Relaxed surfaces of CoTe2 (P-3m1)

Miller indices refer to the conventional cell with roughly a = 3.8 Å, c = 5.5 Å. A slab's termination, or an adsorbate's site, needn't be the most stable one. Unless it was free, the lattice is the bulk crystal's, which may come from another functional.

A (0001) slab (3 Co and 6 Te atoms), relaxed in r2SCAN:
9
Lattice="3.7633 0 0 -1.8816 3.2591 0 0 0 28.2343" pbc="T T F"
Te 1.882 1.086 7.118
Co 0 0 8.491
Te 0 2.173 9.786
Te 1.882 1.086 12.793
Co 0 0 14.117
Te 0 2.173 15.441
Te 1.882 1.086 18.448
Co 0 0 19.743
Te 0 2.173 21.116
